Relaxed point defects in TiS2 (R-3m)

Each is one defect in a periodic cell, named by the atoms that it adds and removes. Nearby atoms may have rearranged, and its site needn't be the most stable one. Unless it was free, the lattice is the bulk crystal's, which may come from another functional.

One S vacancy (S49Ti25), relaxed in r2SCAN+D4:
74
Lattice="-8.5337 -4.9269 6.3502 0 9.8539 6.3502 -8.5337 4.9269 -6.3502" pbc="T T T"
Ti -8.534 4.927 -6.301
S -10.244 3.939 -4.922
S -6.823 3.939 -4.922
S -8.534 6.902 -4.922
S -10.188 3.972 -1.372
S -6.879 3.972 -1.372
S -8.534 6.838 -1.372
Ti -8.534 2.645 -0.247
Ti -10.51 6.068 -0.247
Ti -6.558 6.068 -0.247
Ti -13.678 0.01 -0.004
Ti -3.39 0.01 -0.004
Ti -15.364 2.931 -0.004
Ti -1.704 2.931 -0.004
Ti -11.948 2.956 -0.037
Ti -5.119 2.956 -0.037
Ti -8.534 8.87 -0.037
Ti -10.22 11.84 -0.004
Ti -6.847 11.84 -0.004
S -10.172 2.001 1.337
S -6.895 2.001 1.337
S -11.887 4.971 1.337
S -5.181 4.971 1.337
S -10.248 7.809 1.337
S -6.819 7.809 1.337
S -11.96 -0.979 1.449
S -8.534 -0.989 1.431
S -5.108 -0.979 1.449
S -13.631 1.984 1.399
S -3.436 1.984 1.399
S -15.362 4.913 1.449
S -1.706 4.913 1.449
S -13.657 7.885 1.431
S -3.41 7.885 1.431
S -11.936 10.847 1.449
S -8.534 10.813 1.399
S -5.132 10.847 1.449
S -13.519 2.049 4.84
S -3.549 2.049 4.84
S -8.534 10.683 4.84
S -11.927 -0.978 4.95
S -5.14 -0.978 4.95
S -15.344 4.941 4.95
S -1.723 4.941 4.95
S -11.951 10.818 4.95
S -5.117 10.818 4.95
S -8.534 -0.982 4.965
S -10.222 1.981 4.972
S -6.846 1.981 4.972
S -11.929 4.938 4.972
S -8.534 4.927 4.981
S -5.139 4.938 4.972
S -13.651 7.881 4.965
S -10.24 7.862 4.972
S -6.827 7.862 4.972
S -3.417 7.881 4.965
Ti -11.839 0.969 6.401
Ti -8.534 0.982 6.374
Ti -5.228 0.969 6.401
Ti -13.614 4.043 6.401
Ti -10.222 3.952 6.424
Ti -6.845 3.952 6.424
Ti -3.453 4.043 6.401
Ti -11.951 6.9 6.374
Ti -8.534 6.877 6.424
Ti -5.117 6.9 6.374
Ti -10.308 9.769 6.401
Ti -6.759 9.769 6.401
S -8.534 2.947 7.811
S -10.248 5.917 7.811
S -6.819 5.917 7.811
S -8.534 2.967 11.302
S -10.231 5.907 11.302
S -6.836 5.907 11.302

One interstitial H atom (HS32Ti16, charge +1), loosely relaxed in r2SCAN+rVV10:
49
Lattice="6.8203 -3.9377 -6.3034 0 7.8754 -6.3034 6.8203 3.9377 6.3034" pbc="T T T"
S 6.841 -0.042 -7.73
S 5.145 2.963 -7.703
S 8.526 2.96 -7.71
S 3.394 5.924 -7.728
S 6.838 5.874 -7.686
S 10.285 5.923 -7.728
Ti 6.848 1.855 -6.368
Ti 5.012 4.968 -6.354
Ti 8.646 4.963 -6.369
Ti 0.024 7.872 -6.269
Ti 6.847 7.856 -6.319
Ti 10.265 7.885 -6.277
S 6.842 3.92 -4.961
S 6.839 -1.978 -4.888
S 5.135 0.968 -4.917
S 8.538 0.965 -4.917
S 3.431 3.923 -4.91
S 10.246 3.923 -4.914
S 1.718 6.875 -4.884
S 5.118 6.875 -4.904
S 8.55 6.871 -4.906
S 11.951 6.873 -4.883
H 6.852 3.902 -3.601
S 1.715 0.972 -1.396
S 5.126 0.977 -1.408
S 8.546 0.976 -1.406
S 11.952 0.974 -1.392
S 3.428 3.924 -1.42
S 6.84 3.929 -1.423
S 10.25 3.923 -1.417
S 5.134 6.893 -1.417
S 8.535 6.895 -1.416
S 6.839 9.846 -1.398
Ti 3.421 0.012 0.02
Ti 1.732 2.927 0.005
Ti 5.12 2.933 -0.005
Ti 8.542 2.935 0
Ti 11.936 2.928 0.005
Ti 3.439 5.891 -0.036
Ti 6.847 5.9 -0.012
Ti 10.255 5.892 -0.038
Ti 5.153 8.849 0.01
Ti 8.505 8.85 0.011
S 3.43 1.96 1.418
S 6.837 1.957 1.393
S 10.248 1.96 1.418
S 5.132 4.907 1.385
S 8.537 4.907 1.387
S 6.839 7.853 1.412

One interstitial Be atom (BeS32Ti16, charge +2), relaxed in r2SCAN+rVV10:
49
Lattice="6.8203 -3.9377 -6.3034 0 7.8754 -6.3034 6.8203 3.9377 6.3034" pbc="T T T"
Be 8.525 4.916 -10.776
S 3.405 5.874 -7.757
S 6.787 0.023 -7.746
S 5.114 2.951 -7.707
S 8.529 2.968 -7.71
S 6.829 5.901 -7.722
S 10.22 5.903 -7.72
Ti 6.814 1.995 -6.294
Ti 10.218 1.995 -6.299
Ti 5.147 4.917 -6.314
Ti 8.536 4.924 -6.296
Ti 3.414 1.987 -6.248
S 5.098 6.901 -4.956
S 11.959 6.899 -4.955
S 6.843 -1.997 -4.902
S 5.121 0.963 -4.896
S 8.532 0.956 -4.947
S 6.814 3.939 -4.885
S 10.233 3.937 -4.888
S 3.398 3.951 -4.896
S 1.71 6.908 -4.908
S 8.528 6.9 -4.901
S 1.707 0.99 -1.486
S 5.145 1.013 -1.461
S 11.91 1.014 -1.459
S 6.821 9.814 -1.454
S 8.53 1.004 -1.413
S 3.442 3.962 -1.448
S 6.839 3.954 -1.399
S 10.211 3.952 -1.394
S 5.126 6.891 -1.408
S 8.533 6.88 -1.398
Ti 3.478 -0.031 -0.185
Ti 1.713 3.022 -0.185
Ti 5.195 3.001 -0.057
Ti 11.872 2.997 -0.053
Ti 6.837 -0.007 -0.026
Ti 10.201 -0.007 -0.022
Ti 6.798 5.931 0.046
Ti 8.534 8.794 -0.045
Ti 5.105 8.855 -0.011
Ti 8.532 2.954 0.064
S 3.385 1.941 1.398
S 6.791 1.965 1.396
S 10.255 1.964 1.399
S 5.12 4.902 1.401
S 8.528 4.919 1.431
S 6.826 7.887 1.407
Ti 6.742 3.905 6.124

One interstitial Mg atom (MgS64Ti32, charge +2), relaxed in r2SCAN+rVV10:
97
Lattice="-13.6407 0 0 -6.8203 -11.8132 0 -6.8203 -3.9377 12.6068" pbc="T T T"
Ti -10.225 -11.779 0
Ti -8.566 -2.969 -0.001
Ti -5.117 -2.958 0.206
S -17.049 -9.845 1.391
S -13.641 -9.831 1.379
S -10.237 -9.83 1.381
S -6.83 -9.845 1.392
S -15.334 -6.9 1.378
S -11.94 -6.896 1.361
S -8.548 -6.9 1.38
S -5.119 -6.888 1.378
S -13.63 -3.954 1.381
S -10.249 -3.957 1.38
S -6.861 -3.964 1.436
S -3.379 -3.962 1.438
S -11.939 -0.996 1.392
S -8.523 -0.993 1.38
S -1.715 -0.992 1.382
S -5.119 -0.948 1.439
S -11.936 -6.888 4.813
S -22.18 -12.803 4.875
S -18.757 -12.797 4.856
S -15.333 -12.805 4.874
S -11.937 -12.806 4.901
S -13.629 -9.871 4.859
S -10.243 -9.869 4.862
S -20.464 -9.841 4.856
S -17.051 -9.84 4.853
S -18.758 -6.87 4.874
S -15.365 -6.862 4.86
S -8.508 -6.861 4.863
S -17.061 -3.93 4.902
S -13.671 -3.932 4.865
S -10.2 -3.933 4.864
S -6.813 -3.93 4.9
Ti -18.759 -10.828 6.249
Ti -13.675 -7.891 6.164
Ti -10.205 -7.892 6.165
Ti -11.937 -4.885 6.169
Ti -23.87 -13.777 6.323
Ti -20.462 -13.762 6.274
Ti -17.056 -13.761 6.272
Ti -13.649 -13.78 6.324
Ti -11.94 -10.873 6.296
Ti -22.152 -10.834 6.273
Ti -15.366 -10.833 6.268
Ti -20.45 -7.885 6.272
Ti -17.07 -7.886 6.269
Ti -18.76 -4.924 6.325
Ti -15.389 -4.897 6.3
Ti -8.488 -4.897 6.298
S -15.341 -8.854 7.648
S -20.457 -11.807 7.681
S -17.064 -11.808 7.678
S -13.656 -11.799 7.701
S -10.229 -11.802 7.703
S -18.761 -8.868 7.678
S -8.542 -8.854 7.65
S -11.943 -8.822 7.666
S -17.05 -5.921 7.703
S -13.614 -5.929 7.669
S -10.27 -5.926 7.67
S -6.832 -5.919 7.704
S -15.339 -2.951 7.705
S -11.942 -2.964 7.652
S -8.545 -2.951 7.705
S -5.122 -2.952 7.721
Mg -11.939 -6.894 9.434
S -25.576 -14.769 11.182
S -22.165 -14.775 11.181
S -18.754 -14.782 11.178
S -15.346 -14.777 11.183
S -23.876 -11.812 11.179
S -20.462 -11.817 11.154
S -17.045 -11.82 11.153
S -13.635 -11.811 11.179
S -22.176 -8.855 11.176
S -18.756 -8.856 11.152
S -15.334 -8.856 11.175
S -11.934 -8.817 11.217
S -20.468 -5.905 11.182
S -17.043 -5.907 11.181
S -13.602 -5.929 11.218
S -10.267 -5.93 11.218
Ti -17.063 -9.854 12.549
Ti -20.469 -15.715 12.604
Ti -25.578 -12.809 12.599
Ti -22.172 -12.805 12.567
Ti -18.756 -12.788 12.552
Ti -15.342 -12.806 12.568
Ti -23.841 -9.874 12.601
Ti -20.451 -9.853 12.551
Ti -13.674 -9.876 12.604
Ti -22.13 -6.906 12.605
Ti -18.757 -6.888 12.568
Ti -20.454 -3.935 12.603
Ti -17.061 -3.936 12.6

One interstitial Zn atom (S32Ti16Zn, charge +2), relaxed in r2SCAN+rVV10:
49
Lattice="6.8203 -3.9377 -6.3034 0 7.8754 -6.3034 6.8203 3.9377 6.3034" pbc="T T T"
Zn 8.508 4.91 -9.472
S 6.781 0.011 -7.765
S 5.116 2.954 -7.754
S 8.528 3.007 -7.753
S 3.395 5.882 -7.77
S 6.859 5.888 -7.767
S 10.184 5.889 -7.768
Ti 6.777 1.964 -6.339
Ti 5.102 4.909 -6.343
Ti 8.539 4.921 -6.162
S 6.871 -2.004 -4.964
S 8.533 0.977 -5
S 5.118 6.894 -5.004
S 11.941 6.891 -5.004
S 1.71 6.955 -4.959
S 5.121 0.976 -4.926
S 3.409 3.943 -4.928
S 6.792 3.926 -4.907
S 10.258 3.921 -4.907
S 8.531 6.921 -4.915
S 1.708 0.991 -1.54
S 5.138 1.021 -1.473
S 8.531 1.01 -1.46
S 11.921 1.023 -1.472
S 3.444 3.951 -1.47
S 5.126 6.894 -1.457
S 6.833 9.821 -1.468
S 6.832 3.951 -1.436
S 10.219 3.952 -1.431
S 8.534 6.891 -1.435
Ti 3.419 -0.004 -0.171
Ti 1.72 2.981 -0.169
Ti 6.821 0.024 -0.065
Ti 10.215 0.022 -0.064
Ti 5.165 2.974 -0.043
Ti 8.539 2.965 -0.007
Ti 11.91 2.971 -0.036
Ti 3.43 5.903 -0.042
Ti 6.814 5.906 -0.034
Ti 10.212 5.902 -0.023
Ti 5.152 8.849 -0.045
Ti 8.537 8.819 -0.036
S 3.357 1.936 1.334
S 6.806 1.957 1.366
S 10.24 1.954 1.369
S 5.119 4.917 1.37
S 8.528 4.922 1.382
S 6.817 7.879 1.371
Ti 6.793 3.931 6.137

One interstitial F atom (FS32Ti16, charge -1), relaxed in r2SCAN+rVV10:
49
Lattice="6.8203 -3.9377 -6.3034 0 7.8754 -6.3034 6.8203 3.9377 6.3034" pbc="T T T"
Ti 6.828 3.939 -12.57
F 8.529 4.969 -8.962
S 8.53 2.621 -7.823
S 6.514 6.073 -7.81
S 10.544 6.073 -7.808
S 6.81 -0.056 -7.665
S 5.087 2.938 -7.712
S 3.354 5.929 -7.676
Ti 8.529 4.92 -7.084
Ti 6.806 1.958 -6.321
Ti 5.108 4.923 -6.291
Ti 3.406 7.872 -6.27
Ti 5.14 -0.985 -6.23
Ti 8.537 -0.983 -6.211
Ti 1.713 4.925 -6.215
S 6.961 4.011 -5.158
S 10.094 4.016 -5.157
S 8.53 6.714 -5.184
S 5.128 1.002 -4.873
S 8.533 1 -4.866
S 3.434 3.927 -4.866
S 1.711 6.887 -4.856
S 5.126 6.882 -4.865
S 11.939 6.882 -4.865
S 6.812 -1.971 -4.848
S 1.712 0.997 -1.35
S 5.082 1.032 -1.37
S 8.532 1.018 -1.404
S 11.983 1.031 -1.368
S 3.422 3.882 -1.358
S 6.816 3.928 -1.383
S 10.237 3.93 -1.381
S 5.157 6.876 -1.41
S 8.531 6.905 -1.387
S 6.884 9.869 -1.367
Ti 6.809 0.006 -0.005
Ti 10.242 0.003 -0.007
Ti 8.538 2.941 0.036
Ti 3.418 5.9 -0.015
Ti 6.822 5.89 -0.013
Ti 10.222 5.893 -0.011
Ti 5.134 8.86 0.014
Ti 5.116 2.953 0.073
S 6.838 1.94 1.444
S 10.216 1.941 1.441
S 5.118 4.939 1.431
S 8.533 4.912 1.42
S 6.804 7.864 1.434
S 3.422 1.964 1.452

One interstitial F atom (FS32Ti16, charge +1), loosely relaxed in r2SCAN+rVV10:
49
Lattice="6.8203 -3.9377 -6.3034 0 7.8754 -6.3034 6.8203 3.9377 6.3034" pbc="T T T"
S 3.338 5.897 -7.767
S 5.109 2.931 -7.697
S 10.257 5.92 -7.747
S 6.821 0.167 -7.602
S 8.44 2.973 -7.579
S 6.818 5.843 -7.636
Ti 8.411 -0.982 -6.368
Ti 4.923 4.936 -6.386
Ti 8.618 5.049 -6.355
Ti 6.829 -3.883 -6.274
Ti 5.076 -0.919 -6.296
Ti 3.429 1.991 -6.347
Ti 6.822 7.854 -6.283
Ti 3.388 7.902 -6.25
Ti 6.915 2.134 -5.944
F 6.098 3.804 -5.186
S 6.818 -1.956 -4.883
S 8.61 0.857 -4.887
S 3.288 3.946 -4.926
S 5.079 6.82 -4.913
S 1.658 6.876 -4.901
S 11.918 6.899 -4.93
S 8.557 6.973 -4.927
S 5.059 1.007 -4.837
S 10.344 3.753 -4.78
S 8.379 3.872 -4.311
S 3.402 3.871 -1.485
S 6.804 3.902 -1.451
S 8.484 6.883 -1.458
S 6.78 9.884 -1.453
S 5.087 0.942 -1.405
S 1.68 0.961 -1.42
S 8.486 0.996 -1.425
S 11.933 1.058 -1.423
S 10.235 3.951 -1.399
S 5.069 6.903 -1.445
Ti 3.48 5.765 -0.146
Ti 6.822 5.88 -0.069
Ti 5.172 8.953 -0.079
Ti 10.251 0.097 -0.044
Ti 5.08 2.882 -0.023
Ti 8.464 2.976 -0.016
Ti 8.467 8.848 -0.043
S 5.1 4.868 1.344
S 3.413 1.934 1.398
S 6.81 1.955 1.401
S 10.232 1.986 1.391
S 8.463 4.926 1.373
S 6.762 7.866 1.355

One interstitial N atom (NS32Ti16, charge -1), loosely relaxed in r2SCAN+rVV10:
49
Lattice="6.8203 -3.9377 -6.3034 0 7.8754 -6.3034 6.8203 3.9377 6.3034" pbc="T T T"
S 5.104 2.877 -7.782
S 3.358 5.933 -7.823
S 6.891 5.953 -7.794
S 10.16 5.884 -7.663
S 6.809 0.106 -7.647
S 8.507 2.953 -7.586
Ti 5.161 4.9 -6.543
Ti 8.423 -0.957 -6.36
Ti 11.89 4.935 -6.359
Ti 3.44 2.017 -6.306
Ti 10.28 7.866 -6.304
Ti 8.401 4.862 -6.118
Ti 6.849 2.136 -6.046
N 6.498 4.107 -5.455
S 3.429 3.977 -4.987
S 5.082 6.84 -4.991
S 6.831 -1.982 -4.932
S 8.598 0.851 -4.874
S 10.39 3.908 -4.869
S 1.688 6.884 -4.946
S 8.474 6.894 -4.868
S 11.925 6.894 -4.933
S 5.08 1.017 -4.847
S 7.478 3.642 -4.227
S 1.655 1.003 -1.461
S 6.806 9.855 -1.453
S 5.095 1 -1.434
S 8.503 1.016 -1.396
S 11.884 1.017 -1.413
S 3.427 3.945 -1.416
S 10.216 3.939 -1.381
S 5.102 6.877 -1.408
S 8.498 6.867 -1.42
S 6.807 3.947 -1.305
Ti 0.061 0.01 -0.061
Ti 3.468 -0.027 -0.053
Ti 8.525 8.879 -0.085
Ti 6.853 -0.012 -0.03
Ti 5.024 2.929 0.026
Ti 8.457 2.948 0.049
Ti 11.877 2.988 -0.004
Ti 3.465 5.882 0.037
Ti 6.851 5.943 0.066
S 3.414 1.905 1.376
S 6.815 1.926 1.418
S 10.255 1.958 1.41
S 5.117 4.885 1.437
S 8.522 4.936 1.426
S 6.856 7.903 1.385

One interstitial O atom (OS32Ti16, charge -2), relaxed in r2SCAN+rVV10:
49
Lattice="6.8203 -3.9377 -6.3034 0 7.8754 -6.3034 6.8203 3.9377 6.3034" pbc="T T T"
Ti 7.004 4.035 -12.186
S 5.148 2.989 -7.78
S 6.926 -0.056 -7.665
S 8.522 2.97 -7.713
S 6.833 5.914 -7.702
S 10.223 5.915 -7.703
S 3.405 6.04 -7.647
Ti 5.065 4.951 -6.36
Ti 6.843 1.94 -6.339
Ti 8.515 4.93 -6.264
Ti 8.526 -1.186 -5.915
Ti 3.23 7.975 -5.881
S 5.061 1.032 -5.009
S 3.415 3.862 -5.013
S 8.526 1.021 -4.868
S 6.801 3.922 -4.941
S 10.259 3.922 -4.945
S 5.143 6.871 -4.853
S 8.526 6.9 -4.921
S 11.907 6.87 -4.856
S 6.417 -1.733 -4.763
S 1.705 6.431 -4.776
S 6.835 3.941 -1.563
S 10.221 3.941 -1.562
S 8.524 6.88 -1.576
S 8.525 0.933 -1.465
S 5.079 6.925 -1.479
S 3.31 3.882 -1.365
S 5.004 0.931 -1.338
S 12.049 0.933 -1.342
S 1.705 0.98 -1.314
S 6.83 9.977 -1.346
Ti 5.135 2.983 -0.186
Ti 11.916 2.981 -0.184
Ti 8.517 8.786 -0.197
Ti 8.525 2.945 -0.148
Ti 6.813 5.904 -0.141
Ti 10.257 5.902 -0.14
Ti 5.147 8.887 -0.06
Ti 6.783 0.026 -0.011
Ti 10.274 0.028 -0.014
Ti 3.408 5.88 -0.042
O 1.707 1.001 1.314
S 6.894 1.998 1.311
S 10.161 1.998 1.31
S 8.525 4.919 1.252
S 5.169 4.97 1.291
S 6.823 7.799 1.287
S 3.818 2.206 1.542

One interstitial O atom (OS32Ti16), loosely relaxed in r2SCAN+rVV10:
49
Lattice="6.8203 -3.9377 -6.3034 0 7.8754 -6.3034 6.8203 3.9377 6.3034" pbc="T T T"
Ti 6.887 3.982 -12.466
S 5.207 3.016 -7.677
S 6.87 -0.044 -7.609
S 8.543 2.958 -7.614
S 6.8 5.917 -7.601
S 10.22 5.919 -7.617
S 3.382 5.992 -7.597
Ti 5.162 -0.998 -6.238
Ti 6.794 1.938 -6.222
Ti 10.159 1.946 -6.199
Ti 1.75 4.925 -6.225
Ti 8.571 4.922 -6.198
Ti 5.156 4.951 -6.178
Ti 11.991 4.959 -6.248
Ti 3.295 7.913 -6.157
Ti 6.773 7.882 -6.201
Ti 10.237 7.879 -6.199
S 5.071 1.005 -4.888
S 3.395 3.868 -4.88
S 8.53 0.958 -4.802
S 6.809 3.924 -4.807
S 10.227 3.933 -4.819
S 5.101 6.907 -4.784
S 8.536 6.902 -4.816
S 11.969 6.901 -4.805
S 6.742 -1.929 -4.73
S 1.713 6.796 -4.716
S 1.715 0.994 -3.074
S 8.525 0.903 -1.375
S 6.773 3.933 -1.419
S 10.25 3.931 -1.44
S 8.528 6.94 -1.422
S 5.054 6.951 -1.387
S 5.042 0.968 -1.297
S 12.019 0.968 -1.308
S 3.34 3.889 -1.298
S 6.837 9.934 -1.309
O 1.706 0.976 -0.495
Ti 10.275 5.95 -0.152
Ti 8.552 2.887 -0.138
Ti 6.705 5.951 -0.11
Ti 1.745 2.829 0.128
Ti 5.132 2.947 0.069
S 8.554 4.922 1.276
S 6.863 2.007 1.426
S 10.175 2.006 1.416
S 5.174 4.951 1.424
S 6.801 7.822 1.418
S 3.476 2.013 1.58

One interstitial O atom (OS32Ti16, charge +2), loosely relaxed in r2SCAN+rVV10:
49
Lattice="6.8203 -3.9377 -6.3034 0 7.8754 -6.3034 6.8203 3.9377 6.3034" pbc="T T T"
S 3.352 5.924 -7.81
S 6.836 5.904 -7.79
S 6.828 -0.012 -7.675
S 5.122 2.923 -7.749
S 8.533 2.937 -7.734
S 10.192 5.868 -7.719
Ti 4.996 4.969 -6.522
Ti 6.87 1.889 -6.388
Ti 3.462 1.972 -6.318
Ti 8.616 4.795 -6.262
Ti 8.478 -0.985 -6.166
Ti 5.034 -0.941 -6.207
Ti 0.054 7.859 -6.25
O 6.759 4.158 -5.413
S 10.34 3.886 -4.954
S 3.47 3.957 -4.959
S 5.028 6.839 -5
S 5.143 1.024 -4.878
S 8.472 1.061 -4.879
S 1.684 6.845 -4.902
S 11.89 6.848 -4.945
S 6.819 -1.996 -4.844
S 8.234 6.743 -4.782
S 7.446 4.934 -4.095
S 5.154 6.833 -1.465
S 1.638 1.031 -1.374
S 5.02 1.012 -1.444
S 11.971 1.022 -1.44
S 3.41 3.89 -1.38
S 10.233 3.898 -1.356
S 8.514 6.828 -1.409
S 6.849 9.85 -1.442
S 8.523 0.909 -1.328
S 6.83 3.847 -1.316
Ti 6.676 -0.052 -0.174
Ti 10.422 0.034 -0.149
Ti 3.496 5.854 -0.09
Ti 5.136 8.834 -0.114
Ti 3.363 0.025 -0.02
Ti 6.885 5.859 0.048
Ti 8.478 8.817 -0.032
Ti 5.067 2.943 0.093
Ti 8.455 2.874 0.115
S 10.262 1.849 1.426
S 6.777 1.874 1.422
S 5.082 4.91 1.428
S 8.53 4.891 1.448
S 6.842 7.858 1.383
S 3.388 1.924 1.462

One interstitial O atom (OS32Ti16, charge +1, atomic moments summing to 0.6 μB), relaxed in r2SCAN+rVV10:
49
Lattice="6.8203 -3.9377 -6.3034 0 7.8754 -6.3034 6.8203 3.9377 6.3034" pbc="T T T"
Ti 6.891 3.991 -12.443
S 5.207 3.02 -7.69
S 6.877 -0.041 -7.607
S 8.534 2.959 -7.616
S 6.793 5.903 -7.61
S 10.221 5.909 -7.621
S 3.378 6.004 -7.582
Ti 3.516 2.056 -6.451
Ti 5.16 -0.995 -6.243
Ti 6.831 1.939 -6.211
Ti 10.165 1.951 -6.202
Ti 1.743 4.944 -6.219
Ti 8.561 4.927 -6.188
Ti 5.158 4.961 -6.169
Ti 11.977 4.981 -6.233
Ti 6.764 7.86 -6.218
Ti 10.241 7.858 -6.209
Ti 3.294 7.922 -6.128
S 5.072 1.013 -4.89
S 3.407 3.877 -4.874
S 8.53 0.962 -4.798
S 6.813 3.926 -4.802
S 10.224 3.933 -4.819
S 5.113 6.907 -4.775
S 8.535 6.904 -4.821
S 11.957 6.907 -4.793
S 6.737 -1.923 -4.724
S 1.714 6.801 -4.699
S 1.716 0.975 -3.102
S 8.529 0.867 -1.412
S 6.789 3.944 -1.399
S 10.244 3.942 -1.411
S 8.532 6.937 -1.396
S 5.038 6.957 -1.4
S 5.025 0.964 -1.304
S 12.038 0.967 -1.312
S 3.334 3.886 -1.3
S 6.839 9.945 -1.3
O 1.711 0.978 -0.5
Ti 8.548 2.809 -0.175
Ti 6.676 5.998 -0.13
Ti 1.745 2.828 0.139
Ti 5.129 2.951 0.065
S 8.531 4.868 1.261
S 6.86 1.983 1.407
S 10.173 1.988 1.399
S 5.171 4.957 1.414
S 6.789 7.831 1.417
S 3.479 2.022 1.59

One interstitial Al atom (AlS32Ti16, charge +3), relaxed in r2SCAN+rVV10:
49
Lattice="6.8203 -3.9377 -6.3034 0 7.8754 -6.3034 6.8203 3.9377 6.3034" pbc="T T T"
Ti 6.847 3.969 -12.537
S 6.829 0.011 -7.754
S 5.115 2.976 -7.781
S 8.534 2.978 -7.752
S 3.4 5.953 -7.755
S 6.831 5.952 -7.754
S 10.312 5.987 -7.787
Ti 6.809 1.992 -6.372
Ti 5.114 4.934 -6.39
Ti 5.112 -0.907 -6.344
Ti 8.493 -0.938 -6.319
Ti 10.181 1.995 -6.326
Ti 1.76 4.924 -6.347
Ti 8.467 4.924 -6.345
Ti 3.43 7.859 -6.298
Ti 6.804 7.858 -6.297
Ti 11.934 4.915 -6.239
Ti 10.206 7.905 -6.23
S 5.112 1.006 -4.959
S 3.417 3.949 -4.963
S 6.809 3.949 -4.96
S 6.793 -1.932 -4.926
S 8.505 1.013 -4.914
S 10.192 3.969 -4.933
S 1.708 6.869 -4.921
S 5.114 6.87 -4.902
S 8.52 6.869 -4.917
S 11.934 6.907 -4.874
S 11.932 0.912 -1.479
S 5.114 0.973 -1.453
S 10.221 3.949 -1.452
S 3.378 3.975 -1.46
S 6.851 3.974 -1.461
S 8.514 6.916 -1.452
S 6.735 9.926 -1.488
S 1.731 1.019 -1.354
S 8.498 1.018 -1.354
S 5.113 6.886 -1.357
Ti 5.112 2.981 -0.241
Ti 10.241 5.93 -0.071
Ti 8.552 3 -0.016
Ti 6.869 5.933 -0.024
S 3.491 2.027 1.438
S 6.741 2.027 1.436
S 10.256 2.006 1.378
S 5.115 4.844 1.428
S 8.542 4.952 1.388
S 6.858 7.907 1.368
Al 5.115 2.983 3.097

One interstitial Fe atom (FeS32Ti16, charge +2, atomic moments summing to 3.8 μB), loosely relaxed in r2SCAN+rVV10:
49
Lattice="6.8203 -3.9377 -6.3034 0 7.8754 -6.3034 6.8203 3.9377 6.3034" pbc="T T T"
Fe 8.531 4.922 -9.217
S 8.53 2.951 -7.801
S 6.808 5.916 -7.798
S 10.249 5.918 -7.797
S 6.787 -0.009 -7.699
S 5.102 2.936 -7.718
S 3.386 5.891 -7.71
Ti 8.531 4.92 -6.381
Ti 6.758 1.959 -6.266
Ti 1.712 4.886 -6.283
Ti 5.092 4.885 -6.308
S 8.531 1.006 -4.954
S 5.137 6.872 -4.96
S 11.923 6.872 -4.959
S 6.873 -2.006 -4.884
S 5.117 0.985 -4.871
S 3.424 3.936 -4.881
S 6.838 3.944 -4.933
S 10.219 3.944 -4.934
S 1.71 6.943 -4.891
S 8.53 6.87 -4.935
S 1.71 0.991 -1.453
S 5.127 1.024 -1.404
S 8.53 1.017 -1.415
S 11.934 1.024 -1.403
S 3.45 3.929 -1.396
S 6.831 3.941 -1.388
S 10.229 3.941 -1.386
S 5.139 6.875 -1.415
S 8.531 6.893 -1.386
S 6.852 9.83 -1.406
Ti 3.425 -0.012 -0.078
Ti 1.711 2.977 -0.079
Ti 6.84 0.049 0.017
Ti 10.212 0.049 0.018
Ti 5.146 2.958 0.009
Ti 8.533 2.973 0.017
Ti 11.921 2.957 0.012
Ti 3.477 5.898 0.035
Ti 6.844 5.895 0.02
Ti 10.212 5.895 0.022
Ti 5.151 8.823 -0.002
S 3.362 1.932 1.418
S 6.825 1.953 1.428
S 10.232 1.953 1.428
S 5.123 4.923 1.43
S 8.53 4.918 1.436
S 6.815 7.872 1.422
Ti 6.807 3.925 6.228

One interstitial Fe atom (FeS32Ti16, charge +4, atomic moments summing to 3.9 μB), loosely relaxed in r2SCAN+rVV10:
49
Lattice="6.8203 -3.9377 -6.3034 0 7.8754 -6.3034 6.8203 3.9377 6.3034" pbc="T T T"
Fe 8.534 4.916 -9.254
S 8.531 3.02 -7.803
S 6.868 5.897 -7.798
S 10.192 5.898 -7.796
S 6.79 -0.016 -7.713
S 5.096 2.94 -7.731
S 3.399 5.897 -7.724
Ti 6.751 1.942 -6.312
Ti 5.07 4.887 -6.313
Ti 8.53 4.924 -6.173
S 8.53 1.023 -4.973
S 5.148 6.867 -4.964
S 11.912 6.866 -4.962
S 6.879 -2.01 -4.866
S 5.12 0.99 -4.881
S 3.416 3.94 -4.895
S 6.808 3.93 -4.916
S 10.251 3.929 -4.916
S 1.709 6.938 -4.879
S 8.529 6.902 -4.901
S 1.709 0.987 -1.439
S 5.124 1.019 -1.408
S 8.53 1.023 -1.418
S 11.935 1.02 -1.406
S 3.447 3.92 -1.41
S 6.836 3.931 -1.388
S 10.221 3.931 -1.387
S 5.144 6.878 -1.427
S 8.53 6.886 -1.4
S 6.839 9.836 -1.419
Ti 3.428 -0.012 -0.064
Ti 1.709 2.98 -0.059
Ti 6.838 0.054 -0.013
Ti 10.22 0.055 -0.01
Ti 5.158 2.968 0.014
Ti 8.53 2.97 0.044
Ti 11.903 2.968 0.016
Ti 3.486 5.879 -0.01
Ti 6.844 5.89 0.007
Ti 10.214 5.889 0.007
Ti 5.171 8.824 -0.008
Ti 8.532 8.819 -0.009
S 3.356 1.926 1.439
S 6.815 1.951 1.428
S 10.241 1.952 1.428
S 5.12 4.926 1.421
S 8.53 4.928 1.442
S 6.825 7.877 1.409
Ti 6.808 3.926 6.242
